Relaxed structures: Pm-3m BaZrO3(110) on P42/nmc Zn3P2(100)

4 cells of BaZrO3(110) on 1 of Zn3P2(100), with [001] along [010]; the film is strained by −4.7% and −4.7% in the plane and +3.3% along its normal. The learned potential PET-MAD placed the film on the substrate, for up to three pairs of terminations. DFT then relaxed up to 6 Å on each side of the interface, with the rest of the substrate held and the rest of the film rigid, and the same atoms of each slab alone.

The interface (28 Ba, 84 O, 48 P, 72 Zn and 28 Zr atoms), relaxed in r2SCAN+rVV10:
260
Lattice="7.9961 0 0 0 11.3062 0 0 0 57.6" pbc="T T F"
P 1.839 5.68 6.657
P 6.174 5.688 6.662
Zn 0.004 4.202 6.817
P 2.176 11.277 6.757
P 5.828 11.275 6.758
Zn 4.002 1.472 7.043
Zn 4 9.873 7.034
Zn 4.003 6.363 7.056
Zn 0.003 10.644 7.084
Zn 0.013 6.938 7.325
P 0.004 2.759 8.642
Zn 2.233 4.597 8.69
Zn 5.778 4.595 8.69
P 4.011 8.226 8.714
Zn 1.818 1.324 8.797
Zn 6.189 1.324 8.797
P 4.003 2.999 8.751
P 0.014 8.713 8.782
Zn 2.134 9.66 8.907
Zn 5.886 9.661 8.895
Zn 4.002 6.705 10.54
Zn 0.003 7.058 10.562
Zn 4.005 1.707 10.707
Zn 0.009 3.899 10.697
P 2.069 0.017 10.757
P 5.94 0.014 10.755
P 1.908 5.642 10.816
P 6.093 5.642 10.816
Zn 0.008 10.118 11.01
Zn 4.006 10.014 11.08
Zn 1.738 1.206 12.761
Zn 6.259 1.206 12.761
P 0 2.788 12.761
P 3.998 2.774 12.761
Zn 2.259 4.346 12.761
Zn 5.737 4.346 12.761
Zn 1.973 7.309 12.761
Zn 6.023 7.309 12.761
P 3.998 8.427 12.761
P 0 8.518 12.761
Zn 3.998 9.999 14.5
Zn 0 10.1 14.498
Zn 0 3.997 14.733
P 1.969 5.653 14.729
P 6.028 5.653 14.729
P 2.03 0 14.79
P 5.967 0 14.79
Zn 3.998 1.656 14.785
Zn 3.998 6.86 15.021
Zn 0 6.96 15.019
Zn 1.739 1.307 16.759
Zn 6.257 1.307 16.759
P 0 2.879 16.759
P 3.998 2.865 16.759
Zn 2.261 4.447 16.759
Zn 5.736 4.447 16.759
P 3.998 8.441 16.759
P 0 8.532 16.759
Zn 2.025 9.65 16.759
Zn 5.971 9.65 16.759
Zn 3.998 6.86 18.496
Zn 0 6.96 18.498
P 2.03 0 18.727
P 5.967 0 18.727
Zn 3.998 1.656 18.732
Zn 0 3.997 18.783
P 1.969 5.653 18.788
P 6.028 5.653 18.788
Zn 3.998 9.999 19.017
Zn 0 10.1 19.019
Zn 1.738 1.206 20.757
Zn 6.259 1.206 20.757
P 0 2.788 20.757
P 3.998 2.774 20.757
Zn 2.259 4.346 20.757
Zn 5.737 4.346 20.757
Zn 1.973 7.309 20.757
Zn 6.023 7.309 20.757
P 3.998 8.427 20.757
P 0 8.518 20.757
Zn 3.998 9.999 22.496
Zn 0 10.1 22.494
Zn 0 3.997 22.73
P 1.969 5.653 22.725
P 6.028 5.653 22.725
P 2.03 0 22.786
P 5.967 0 22.786
Zn 3.998 1.656 22.782
Zn 3.998 6.86 23.017
Zn 0 6.96 23.015
Zn 1.734 1.311 24.746
Zn 6.26 1.312 24.737
Zn 2.273 4.442 24.722
Zn 5.716 4.422 24.712
Zn 2.02 9.632 24.729
Zn 5.969 9.628 24.718
P 3.981 2.838 24.783
P 7.988 2.894 24.792
P 3.994 8.442 24.753
P 7.991 8.529 24.759
Zn 7.929 7.099 26.643
P 1.982 0.002 26.72
P 1.914 5.746 26.655
P 5.98 5.696 26.678
Zn 3.964 7.056 26.673
P 5.931 11.301 26.697
Zn 4.012 1.712 26.809
Zn 7.993 4.047 26.815
Zn 3.954 10.077 27.184
Zn 7.976 10.104 27.162
Zn 5.747 4.288 28.497
Zn 2.307 4.39 28.46
Zn 6.511 1.138 28.612
Zn 1.825 1.285 28.674
Zn 1.977 7.238 28.73
Zn 6.013 7.192 28.723
P 3.989 8.441 28.818
P 3.948 2.811 28.892
P 7.987 2.941 28.94
P 7.964 8.492 28.85
O 2.124 5.673 30.117
O 6.095 5.652 30.104
O 2.115 0.187 30.265
O 6.223 0.176 30.263
Zr 2.21 9.875 31.391
Zr 6.225 9.861 31.393
Zr 2.206 4.179 31.517
Zr 6.225 4.181 31.515
Ba 4.204 1.25 31.621
Ba 0.19 6.91 31.623
Ba 4.186 6.906 31.61
Ba 0.197 1.267 31.7
O 4.217 9.753 31.707
O 4.211 4.082 31.756
O 0.221 9.734 31.767
O 0.215 4.145 31.886
O 2.214 2.612 32.942
O 6.185 2.615 32.946
O 2.21 8.255 32.901
O 6.19 8.255 32.902
O 2.253 5.468 33.054
O 6.177 5.473 33.052
O 2.224 11.085 33.066
O 6.214 11.084 33.066
O 0.208 1.275 34.548
Ba 4.208 4.106 34.543
O 0.206 6.901 34.524
Zr 2.208 6.964 34.545
Zr 6.2 6.963 34.546
Ba 0.211 9.757 34.493
Ba 4.208 9.757 34.477
Zr 2.211 1.275 34.556
O 4.206 1.271 34.568
Zr 6.2 1.274 34.556
Ba 0.208 4.111 34.575
O 4.204 6.92 34.568
O 2.205 2.693 36.069
O 6.202 2.693 36.069
O 2.207 5.523 36.072
O 6.205 5.523 36.072
O 2.205 8.346 36.069
O 6.202 8.346 36.069
O 2.207 11.176 36.072
O 6.205 11.176 36.072
Ba 0.206 1.281 37.602
Ba 4.205 1.281 37.602
O 0.206 4.108 37.602
Zr 2.205 4.107 37.602
O 4.204 4.108 37.602
Zr 6.203 4.107 37.602
Ba 0.206 6.934 37.602
Ba 4.205 6.934 37.602
O 0.206 9.761 37.602
Zr 2.205 9.76 37.602
O 4.204 9.761 37.602
Zr 6.203 9.76 37.602
O 2.207 2.696 39.136
O 6.205 2.696 39.136
O 2.205 5.52 39.132
O 6.202 5.52 39.132
O 2.207 8.349 39.136
O 6.205 8.349 39.136
O 2.205 11.173 39.132
O 6.202 11.173 39.132
O 0.206 1.282 40.665
Zr 2.205 1.281 40.665
O 4.204 1.282 40.665
Zr 6.203 1.281 40.665
Ba 0.206 4.108 40.665
Ba 4.205 4.108 40.665
O 0.206 6.935 40.665
Zr 2.205 6.934 40.665
O 4.204 6.935 40.665
Zr 6.203 6.934 40.665
Ba 0.206 9.761 40.665
Ba 4.205 9.761 40.665
O 2.205 2.693 42.196
O 6.202 2.693 42.196
O 2.207 5.523 42.199
O 6.205 5.523 42.199
O 2.205 8.346 42.196
O 6.202 8.346 42.196
O 2.207 11.176 42.199
O 6.205 11.176 42.199
Ba 0.206 1.281 43.728
Ba 4.205 1.281 43.728
O 0.206 4.108 43.728
Zr 2.205 4.107 43.728
O 4.204 4.108 43.728
Zr 6.203 4.107 43.728
Ba 0.206 6.934 43.728
Ba 4.205 6.934 43.728
O 0.206 9.761 43.728
Zr 2.205 9.76 43.728
O 4.204 9.761 43.728
Zr 6.203 9.76 43.728
O 2.207 2.696 45.262
O 6.205 2.696 45.262
O 2.205 5.52 45.259
O 6.202 5.52 45.259
O 2.207 8.349 45.262
O 6.205 8.349 45.262
O 2.205 11.173 45.259
O 6.202 11.173 45.259
Ba 0.207 4.116 46.744
Ba 4.205 4.116 46.744
Ba 0.207 9.769 46.744
Ba 4.205 9.769 46.744
O 0.207 1.219 46.822
O 4.205 1.219 46.822
Zr 2.205 1.32 46.808
Zr 6.204 1.32 46.808
O 0.207 6.872 46.822
O 4.205 6.872 46.822
Zr 2.205 6.973 46.808
Zr 6.204 6.973 46.808
O 2.208 5.406 48.238
O 6.206 5.406 48.238
O 2.208 11.059 48.238
O 6.206 11.059 48.238
O 2.204 2.685 48.353
O 6.202 2.685 48.353
O 2.204 8.338 48.353
O 6.202 8.338 48.353
Ba 0.206 1.321 49.821
Ba 4.204 1.321 49.821
Ba 0.206 6.974 49.821
Ba 4.204 6.974 49.821
Zr 2.207 4.307 49.899
Zr 6.205 4.307 49.899
Zr 2.207 9.96 49.899
Zr 6.205 9.96 49.899
O 0.208 3.862 50.178
O 4.206 3.862 50.178
O 0.208 9.515 50.178
O 4.206 9.515 50.178
O 2.205 0.262 50.95
O 6.203 0.262 50.95
O 2.205 5.915 50.95
O 6.203 5.915 50.95

The strained slab of Pm-3m BaZrO3(110) alone (28 Ba, 84 O and 28 Zr atoms), relaxed in r2SCAN+rVV10:
140
Lattice="7.9961 0 0 0 11.3062 0 0 0 33.6" pbc="T T F"
O 2.178 0.284 6.519
O 6.177 0.283 6.519
O 2.179 5.937 6.519
O 6.176 5.937 6.519
O 0.179 3.892 7.289
O 4.177 3.89 7.285
O 0.179 9.543 7.286
O 4.177 9.544 7.287
Ba 0.179 1.351 7.627
Ba 4.177 1.35 7.626
Zr 2.178 4.331 7.565
Zr 6.175 4.331 7.565
Ba 0.179 7.004 7.625
Ba 4.177 7.004 7.626
Zr 2.178 9.984 7.565
Zr 6.176 9.984 7.565
O 2.178 2.729 9.113
O 6.176 2.73 9.113
O 2.178 8.382 9.113
O 6.176 8.383 9.113
O 2.179 5.447 9.226
O 6.173 5.447 9.226
O 2.176 11.1 9.226
O 6.176 11.1 9.226
O 0.178 1.262 10.657
O 4.176 1.261 10.656
Zr 2.178 1.355 10.655
Zr 6.176 1.355 10.655
Ba 0.178 4.153 10.711
Ba 4.176 4.153 10.712
O 0.178 6.914 10.656
O 4.176 6.915 10.658
Zr 2.178 7.008 10.655
Zr 6.175 7.008 10.655
Ba 0.178 9.806 10.712
Ba 4.176 9.806 10.711
O 2.176 2.732 12.205
O 6.174 2.732 12.205
O 2.178 5.562 12.208
O 6.176 5.562 12.208
O 2.176 8.386 12.205
O 6.174 8.386 12.205
O 2.178 11.215 12.208
O 6.176 11.215 12.208
Ba 0.178 1.321 13.738
Ba 4.176 1.321 13.738
O 0.178 4.147 13.738
Zr 2.177 4.147 13.737
O 4.176 4.147 13.738
Zr 6.175 4.147 13.737
Ba 0.178 6.974 13.738
Ba 4.176 6.974 13.738
O 0.178 9.8 13.738
Zr 2.177 9.8 13.737
O 4.176 9.8 13.738
Zr 6.175 9.8 13.737
O 2.178 2.736 15.271
O 6.176 2.736 15.271
O 2.176 5.559 15.268
O 6.174 5.559 15.268
O 2.178 8.389 15.271
O 6.176 8.389 15.271
O 2.176 11.212 15.268
O 6.174 11.212 15.268
O 0.178 1.321 16.801
Zr 2.177 1.32 16.8
O 4.176 1.321 16.801
Zr 6.175 1.32 16.8
Ba 0.178 4.147 16.801
Ba 4.176 4.147 16.801
O 0.178 6.974 16.801
Zr 2.177 6.973 16.8
O 4.176 6.974 16.801
Zr 6.175 6.973 16.8
Ba 0.178 9.8 16.801
Ba 4.176 9.8 16.801
O 2.176 2.732 18.331
O 6.174 2.732 18.331
O 2.178 5.562 18.334
O 6.176 5.562 18.334
O 2.176 8.386 18.331
O 6.174 8.386 18.331
O 2.178 11.215 18.334
O 6.176 11.215 18.334
Ba 0.178 1.321 19.864
Ba 4.176 1.321 19.864
O 0.178 4.147 19.864
Zr 2.177 4.147 19.863
O 4.176 4.147 19.864
Zr 6.175 4.147 19.863
Ba 0.178 6.974 19.864
Ba 4.176 6.974 19.864
O 0.178 9.8 19.864
Zr 2.177 9.8 19.863
O 4.176 9.8 19.864
Zr 6.175 9.8 19.863
O 2.178 2.736 21.397
O 6.176 2.736 21.397
O 2.176 5.559 21.394
O 6.174 5.559 21.394
O 2.178 8.389 21.397
O 6.176 8.389 21.397
O 2.176 11.212 21.394
O 6.174 11.212 21.394
Zr 2.177 1.36 22.943
Zr 6.175 1.36 22.943
Ba 0.178 4.156 22.88
Ba 4.176 4.156 22.88
Zr 2.177 7.013 22.943
Zr 6.175 7.013 22.943
Ba 0.178 9.809 22.88
Ba 4.176 9.809 22.88
O 0.178 1.259 22.957
O 4.176 1.259 22.957
O 0.178 6.912 22.957
O 4.176 6.912 22.957
O 2.18 5.445 24.374
O 6.178 5.445 24.374
O 2.18 11.098 24.374
O 6.178 11.098 24.374
O 2.176 2.725 24.488
O 6.174 2.725 24.488
O 2.176 8.378 24.488
O 6.174 8.378 24.488
Ba 0.178 1.36 25.957
Ba 4.176 1.36 25.957
Zr 2.178 4.347 26.035
Zr 6.176 4.347 26.035
Ba 0.178 7.013 25.957
Ba 4.176 7.013 25.957
Zr 2.178 10 26.035
Zr 6.176 10 26.035
O 0.18 3.901 26.314
O 4.178 3.901 26.314
O 0.18 9.554 26.314
O 4.178 9.554 26.314
O 2.177 0.301 27.085
O 6.175 0.301 27.085
O 2.177 5.954 27.085
O 6.175 5.954 27.085

The interface (28 Ba, 84 O, 48 P, 72 Zn and 28 Zr atoms), relaxed in r2SCAN+rVV10:
260
Lattice="7.9961 0 0 0 11.3062 0 0 0 57.6" pbc="T T F"
P 3.99 2.56 6.563
P 0.003 3.18 6.609
P 4 8.448 6.679
P 0 8.482 6.661
Zn 1.988 7.54 7.089
Zn 6.008 7.536 7.089
Zn 1.491 1.637 7.397
Zn 6.547 1.628 7.419
Zn 2.529 4.128 7.359
Zn 5.471 4.112 7.363
Zn 3.995 10.134 8.204
Zn 0.003 10.111 8.268
Zn 4.008 1.658 8.78
Zn 0.01 4.201 8.81
P 5.988 5.747 8.85
P 2.014 5.752 8.855
Zn 0.001 7.161 8.868
Zn 4.002 7.196 8.916
P 2.012 11.27 8.856
P 5.982 11.266 8.858
Zn 1.729 1.329 10.836
Zn 6.274 1.325 10.837
P 3.996 2.827 10.786
P 7.995 2.925 10.778
Zn 2.301 4.459 10.833
Zn 5.705 4.453 10.831
P 0.005 8.497 10.815
P 4.004 8.492 10.862
Zn 2.005 9.634 10.87
Zn 6.003 9.634 10.873
Zn 3.998 6.86 12.548
Zn 0 6.96 12.55
P 2.03 0 12.779
P 5.967 0 12.779
Zn 3.998 1.656 12.784
Zn 0 3.997 12.836
P 1.969 5.653 12.84
P 6.028 5.653 12.84
Zn 3.998 9.999 13.069
Zn 0 10.1 13.071
Zn 1.738 1.206 14.809
Zn 6.259 1.206 14.809
P 0 2.788 14.809
P 3.998 2.774 14.809
Zn 2.259 4.346 14.809
Zn 5.737 4.346 14.809
Zn 1.973 7.309 14.809
Zn 6.023 7.309 14.809
P 3.998 8.427 14.809
P 0 8.518 14.809
Zn 3.998 9.999 16.548
Zn 0 10.1 16.546
P 2.03 0 16.838
P 5.967 0 16.838
Zn 3.998 1.656 16.834
Zn 0 3.997 16.782
P 1.969 5.653 16.777
P 6.028 5.653 16.777
Zn 3.998 6.86 17.069
Zn 0 6.96 17.068
Zn 1.739 1.307 18.807
Zn 6.257 1.307 18.807
P 0 2.879 18.807
P 3.998 2.865 18.807
Zn 2.261 4.447 18.807
Zn 5.736 4.447 18.807
P 3.998 8.441 18.807
P 0 8.532 18.807
Zn 2.025 9.65 18.807
Zn 5.971 9.65 18.807
Zn 3.998 6.86 20.544
Zn 0 6.96 20.546
P 2.03 0 20.775
P 5.967 0 20.775
Zn 3.998 1.656 20.78
Zn 0 3.997 20.832
P 1.969 5.653 20.836
P 6.028 5.653 20.836
Zn 3.998 9.999 21.066
Zn 0 10.1 21.067
Zn 1.738 1.206 22.805
Zn 6.259 1.206 22.805
P 0 2.788 22.805
P 3.998 2.774 22.805
Zn 2.259 4.346 22.805
Zn 5.737 4.346 22.805
Zn 1.973 7.309 22.805
Zn 6.023 7.309 22.805
P 3.998 8.427 22.805
P 0 8.518 22.805
Zn 3.988 9.981 24.546
Zn 7.994 10.122 24.553
P 2.05 0.01 24.835
P 5.935 0.007 24.828
Zn 4.001 1.671 24.831
Zn 0 3.934 24.818
P 1.94 5.631 24.784
P 6.063 5.634 24.782
Zn 4.001 6.767 25.019
Zn 0.005 6.99 25.018
P 7.986 8.645 26.724
Zn 1.817 1.298 26.832
Zn 6.225 1.269 26.818
P 0.002 2.78 26.831
P 3.984 2.959 26.764
P 3.981 8.354 26.756
Zn 2.07 9.712 26.83
Zn 5.907 9.695 26.814
Zn 2.185 4.528 26.908
Zn 5.769 4.533 26.901
Zn 7.948 7.05 28.388
Zn 3.983 6.729 28.491
Zn 4.09 1.752 28.69
Zn 0.047 3.979 28.797
Zn 4.039 9.767 28.813
P 5.931 11.239 28.834
P 2.141 11.264 28.843
P 1.833 5.733 28.922
P 6.106 5.683 28.928
Zn 0.062 10.034 28.872
O 4.118 8.427 30.269
O 0.121 8.546 30.271
O 4.148 2.718 30.354
O 0.144 2.884 30.4
Zr 0.186 6.921 31.503
Zr 0.185 1.293 31.573
Ba 2.208 3.987 31.63
Zr 4.185 6.924 31.604
Zr 4.182 1.226 31.672
Ba 6.13 3.976 31.679
Ba 2.156 9.632 31.725
Ba 6.165 9.631 31.726
O 6.194 1.062 31.84
O 2.17 1.072 31.855
O 2.177 6.796 31.858
O 6.191 6.801 31.863
O 0.177 5.315 33.002
O 4.172 5.315 33.035
O 0.191 8.16 33.133
O 4.171 10.934 33.063
O 0.173 10.966 33.05
O 0.181 2.477 33.198
O 4.189 2.477 33.213
O 4.181 8.156 33.176
Zr 0.18 4.011 34.63
Ba 2.164 6.809 34.62
Ba 6.194 6.81 34.624
Zr 0.178 9.649 34.644
Ba 2.161 1.16 34.658
Ba 6.197 1.159 34.661
O 2.178 3.956 34.652
Zr 4.175 4.008 34.668
O 6.176 3.959 34.655
O 2.177 9.597 34.66
Zr 4.175 9.646 34.683
O 6.175 9.592 34.657
O 0.18 2.57 36.183
O 4.178 2.57 36.183
O 0.178 5.393 36.179
O 4.176 5.393 36.179
O 0.18 8.223 36.183
O 4.178 8.223 36.183
O 0.178 11.046 36.179
O 4.176 11.046 36.179
Zr 0.179 1.154 37.712
O 2.178 1.155 37.712
Zr 4.177 1.154 37.712
O 6.176 1.155 37.712
Ba 2.178 3.982 37.712
Ba 6.176 3.982 37.712
Zr 0.179 6.808 37.712
O 2.178 6.808 37.712
Zr 4.177 6.808 37.712
O 6.176 6.808 37.712
Ba 2.178 9.635 37.712
Ba 6.176 9.635 37.712
O 0.178 2.567 39.243
O 4.176 2.567 39.243
O 0.18 5.396 39.246
O 4.178 5.396 39.246
O 0.178 8.22 39.243
O 4.176 8.22 39.243
O 0.18 11.05 39.246
O 4.178 11.05 39.246
Ba 2.178 1.155 40.775
Ba 6.176 1.155 40.775
Zr 0.179 3.981 40.775
O 2.178 3.982 40.775
Zr 4.177 3.981 40.775
O 6.176 3.982 40.775
Ba 2.178 6.808 40.775
Ba 6.176 6.808 40.775
Zr 0.179 9.634 40.775
O 2.178 9.635 40.775
Zr 4.177 9.634 40.775
O 6.176 9.635 40.775
O 0.18 2.57 42.309
O 4.178 2.57 42.309
O 0.178 5.393 42.306
O 4.176 5.393 42.306
O 0.18 8.223 42.309
O 4.178 8.223 42.309
O 0.178 11.046 42.306
O 4.176 11.046 42.306
Zr 0.179 1.154 43.838
O 2.178 1.155 43.838
Zr 4.177 1.154 43.838
O 6.176 1.155 43.838
Ba 2.178 3.982 43.838
Ba 6.176 3.982 43.838
Zr 0.179 6.808 43.838
O 2.178 6.808 43.838
Zr 4.177 6.808 43.838
O 6.176 6.808 43.838
Ba 2.178 9.635 43.838
Ba 6.176 9.635 43.838
O 0.178 2.567 45.369
O 4.176 2.567 45.369
O 0.18 5.396 45.372
O 4.178 5.396 45.372
O 0.178 8.22 45.369
O 4.176 8.22 45.369
O 0.18 11.05 45.372
O 4.178 11.05 45.372
Ba 2.178 1.163 46.854
Ba 6.176 1.163 46.854
O 2.178 3.92 46.932
O 6.176 3.92 46.932
Zr 0.179 4.021 46.918
Zr 4.177 4.021 46.918
Ba 2.178 6.817 46.854
Ba 6.176 6.817 46.854
O 2.178 9.573 46.932
O 6.176 9.573 46.932
Zr 0.179 9.674 46.918
Zr 4.177 9.674 46.918
O 0.181 2.453 48.348
O 4.18 2.453 48.348
O 0.181 8.106 48.348
O 4.18 8.106 48.348
O 0.177 5.386 48.463
O 4.175 5.386 48.463
O 0.177 11.039 48.463
O 4.175 11.039 48.463
Ba 2.177 4.021 49.931
Ba 6.175 4.021 49.931
Ba 2.177 9.674 49.931
Ba 6.175 9.674 49.931
Zr 0.18 1.354 50.009
Zr 4.178 1.354 50.009
Zr 0.18 7.008 50.009
Zr 4.178 7.008 50.009
O 2.18 0.909 50.288
O 6.178 0.909 50.288
O 2.18 6.562 50.288
O 6.178 6.562 50.288
O 0.179 2.962 51.06
O 4.177 2.962 51.06
O 0.179 8.615 51.06
O 4.177 8.615 51.06

The interface (28 Ba, 84 O, 48 P, 72 Zn and 28 Zr atoms), relaxed in r2SCAN+rVV10:
260
Lattice="7.9961 0 0 0 11.3062 0 0 0 60.48" pbc="T T F"
P 1.868 5.682 7.099
P 6.143 5.693 7.102
Zn 0.001 4.267 7.229
Zn 4.002 6.515 7.41
Zn 0.012 6.919 7.777
P 0 2.755 8.98
P 4.002 2.763 8.975
P 4.002 8.327 8.99
Zn 2.422 4.658 9.103
Zn 5.589 4.655 9.1
P 0.006 8.652 9.252
Zn 1.945 1.69 9.463
Zn 6.054 1.685 9.457
Zn 2.117 9.416 9.575
Zn 5.89 9.411 9.57
Zn 4.002 6.843 10.825
Zn 0.002 6.969 10.916
P 2.046 0.014 11.101
P 5.97 0.012 11.097
Zn 4.006 1.81 11.136
Zn 0.009 3.934 11.073
P 1.957 5.619 11.233
P 6.043 5.62 11.231
Zn 0.01 10.103 11.441
Zn 4.009 10.144 11.627
Zn 1.738 1.206 13.174
Zn 6.259 1.206 13.174
P 0 2.788 13.174
P 3.998 2.774 13.174
Zn 2.259 4.346 13.174
Zn 5.737 4.346 13.174
Zn 1.973 7.309 13.174
Zn 6.023 7.309 13.174
P 3.998 8.427 13.174
P 0 8.518 13.174
Zn 3.998 9.999 14.913
Zn 0 10.1 14.911
Zn 0 3.997 15.147
P 1.969 5.653 15.142
P 6.028 5.653 15.142
P 2.03 0 15.203
P 5.967 0 15.203
Zn 3.998 1.656 15.199
Zn 3.998 6.86 15.434
Zn 0 6.96 15.433
Zn 1.739 1.307 17.172
Zn 6.257 1.307 17.172
P 0 2.879 17.172
P 3.998 2.865 17.172
Zn 2.261 4.447 17.172
Zn 5.736 4.447 17.172
P 3.998 8.441 17.172
P 0 8.532 17.172
Zn 2.025 9.65 17.172
Zn 5.971 9.65 17.172
Zn 3.998 6.86 18.909
Zn 0 6.96 18.911
P 2.03 0 19.14
P 5.967 0 19.14
Zn 3.998 1.656 19.145
Zn 0 3.997 19.197
P 1.969 5.653 19.201
P 6.028 5.653 19.201
Zn 3.998 9.999 19.431
Zn 0 10.1 19.432
Zn 1.738 1.206 21.17
Zn 6.259 1.206 21.17
P 0 2.788 21.17
P 3.998 2.774 21.17
Zn 2.259 4.346 21.17
Zn 5.737 4.346 21.17
Zn 1.973 7.309 21.17
Zn 6.023 7.309 21.17
P 3.998 8.427 21.17
P 0 8.518 21.17
Zn 3.998 9.999 22.909
Zn 0 10.1 22.907
Zn 0 3.997 23.143
P 1.969 5.653 23.138
P 6.028 5.653 23.138
P 2.03 0 23.199
P 5.967 0 23.199
Zn 3.998 1.656 23.195
Zn 3.998 6.86 23.43
Zn 0 6.96 23.429
Zn 1.739 1.307 25.168
Zn 6.257 1.307 25.168
P 0 2.879 25.168
P 3.998 2.865 25.168
Zn 2.261 4.447 25.168
Zn 5.736 4.447 25.168
P 3.998 8.441 25.168
P 0 8.532 25.168
Zn 2.025 9.65 25.168
Zn 5.971 9.65 25.168
Zn 0.008 6.865 26.793
Zn 3.995 6.904 26.943
P 2.006 0.048 27.165
P 5.972 0.042 27.156
Zn 3.99 1.684 27.197
Zn 7.99 3.857 27.209
P 1.978 5.639 27.21
P 6.024 5.662 27.203
Zn 7.988 10.064 27.47
Zn 3.987 10.097 27.593
Zn 5.926 3.998 28.836
Zn 1.942 7.497 28.806
Zn 6.019 7.519 28.823
Zn 2.055 3.972 28.854
P 4.001 2.874 29.213
P 3.973 8.405 29.191
P 7.987 8.53 29.239
Zn 1.476 0.97 29.316
Zn 6.483 0.983 29.298
P 7.982 2.947 29.391
Zn 4.068 1.582 31.09
Zn 4.115 9.795 31.099
Zn 0.143 9.88 31.168
P 2.091 0.037 31.33
P 5.987 11.261 31.291
O 4.338 2.803 32.651
O 4.31 8.648 32.728
O 0.334 8.661 32.724
O 0.43 2.993 32.81
O 2.379 6.626 33.59
O 6.375 6.63 33.558
Zr 0.461 1.335 33.729
Ba 6.398 4.018 33.899
Zr 0.383 7.032 33.883
Zr 4.384 7.046 33.896
Zr 4.453 1.311 33.967
Ba 2.423 4.026 33.974
Ba 6.381 9.749 34.057
Ba 2.365 9.752 34.059
O 2.436 1.19 34.25
O 6.468 1.213 34.207
O 0.372 5.449 35.333
O 4.406 5.461 35.364
O 0.403 11.038 35.412
O 4.423 11.035 35.412
O 0.443 2.558 35.529
O 4.453 2.593 35.514
O 0.398 8.176 35.49
O 4.406 8.19 35.5
Ba 2.393 1.248 36.941
Ba 6.451 1.249 36.935
Zr 0.411 4.043 36.921
O 2.408 9.61 36.948
O 2.415 4.094 36.967
Zr 4.415 4.08 36.971
O 6.41 4.085 36.997
Ba 2.392 6.867 37.035
Ba 6.418 6.864 37.034
O 6.403 9.605 36.96
Zr 4.406 9.737 37.013
Zr 0.406 9.753 36.984
O 0.412 2.647 38.511
O 4.41 2.647 38.511
O 0.41 5.47 38.507
O 4.408 5.47 38.507
O 0.412 8.3 38.511
O 4.41 8.3 38.511
O 0.41 11.123 38.507
O 4.408 11.123 38.507
Zr 0.411 1.231 40.04
O 2.41 1.232 40.04
Zr 4.409 1.231 40.04
O 6.408 1.232 40.04
Ba 2.41 4.058 40.04
Ba 6.408 4.058 40.04
Zr 0.411 6.884 40.04
O 2.41 6.885 40.04
Zr 4.409 6.884 40.04
O 6.408 6.885 40.04
Ba 2.41 9.711 40.04
Ba 6.408 9.711 40.04
O 0.41 2.644 41.571
O 4.408 2.644 41.571
O 0.412 5.473 41.574
O 4.41 5.473 41.574
O 0.41 8.297 41.571
O 4.408 8.297 41.571
O 0.412 11.126 41.574
O 4.41 11.126 41.574
Ba 2.41 1.232 43.103
Ba 6.408 1.232 43.103
Zr 0.411 4.058 43.103
O 2.41 4.059 43.103
Zr 4.409 4.058 43.103
O 6.408 4.059 43.103
Ba 2.41 6.885 43.103
Ba 6.408 6.885 43.103
Zr 0.411 9.711 43.103
O 2.41 9.712 43.103
Zr 4.409 9.711 43.103
O 6.408 9.712 43.103
O 0.412 2.647 44.637
O 4.41 2.647 44.637
O 0.41 5.47 44.634
O 4.408 5.47 44.634
O 0.412 8.3 44.637
O 4.41 8.3 44.637
O 0.41 11.123 44.634
O 4.408 11.123 44.634
Zr 0.411 1.231 46.166
O 2.41 1.232 46.166
Zr 4.409 1.231 46.166
O 6.408 1.232 46.166
Ba 2.41 4.058 46.166
Ba 6.408 4.058 46.166
Zr 0.411 6.884 46.166
O 2.41 6.885 46.166
Zr 4.409 6.884 46.166
O 6.408 6.885 46.166
Ba 2.41 9.711 46.166
Ba 6.408 9.711 46.166
O 0.41 2.644 47.697
O 4.408 2.644 47.697
O 0.412 5.473 47.7
O 4.41 5.473 47.7
O 0.41 8.297 47.697
O 4.408 8.297 47.697
O 0.412 11.126 47.7
O 4.41 11.126 47.7
Ba 2.411 1.24 49.182
Ba 6.409 1.24 49.182
Zr 0.411 4.097 49.246
Zr 4.409 4.097 49.246
Ba 2.411 6.893 49.182
Ba 6.409 6.893 49.182
Zr 0.411 9.75 49.246
Zr 4.409 9.75 49.246
O 2.411 3.996 49.26
O 6.409 3.996 49.26
O 2.411 9.649 49.26
O 6.409 9.649 49.26
O 0.414 2.53 50.676
O 4.412 2.53 50.676
O 0.414 8.183 50.676
O 4.412 8.183 50.676
O 0.41 5.462 50.791
O 4.408 5.462 50.791
O 0.41 11.115 50.791
O 4.408 11.115 50.791
Zr 0.413 1.431 52.337
Zr 4.411 1.431 52.337
Ba 2.41 4.098 52.26
Ba 6.408 4.098 52.26
Zr 0.413 7.084 52.337
Zr 4.411 7.084 52.337
Ba 2.41 9.751 52.26
Ba 6.408 9.751 52.26
O 2.412 0.986 52.616
O 6.41 0.986 52.616
O 2.412 6.639 52.616
O 6.41 6.639 52.616
O 0.411 3.039 53.388
O 4.409 3.039 53.388
O 0.411 8.692 53.388
O 4.409 8.692 53.388
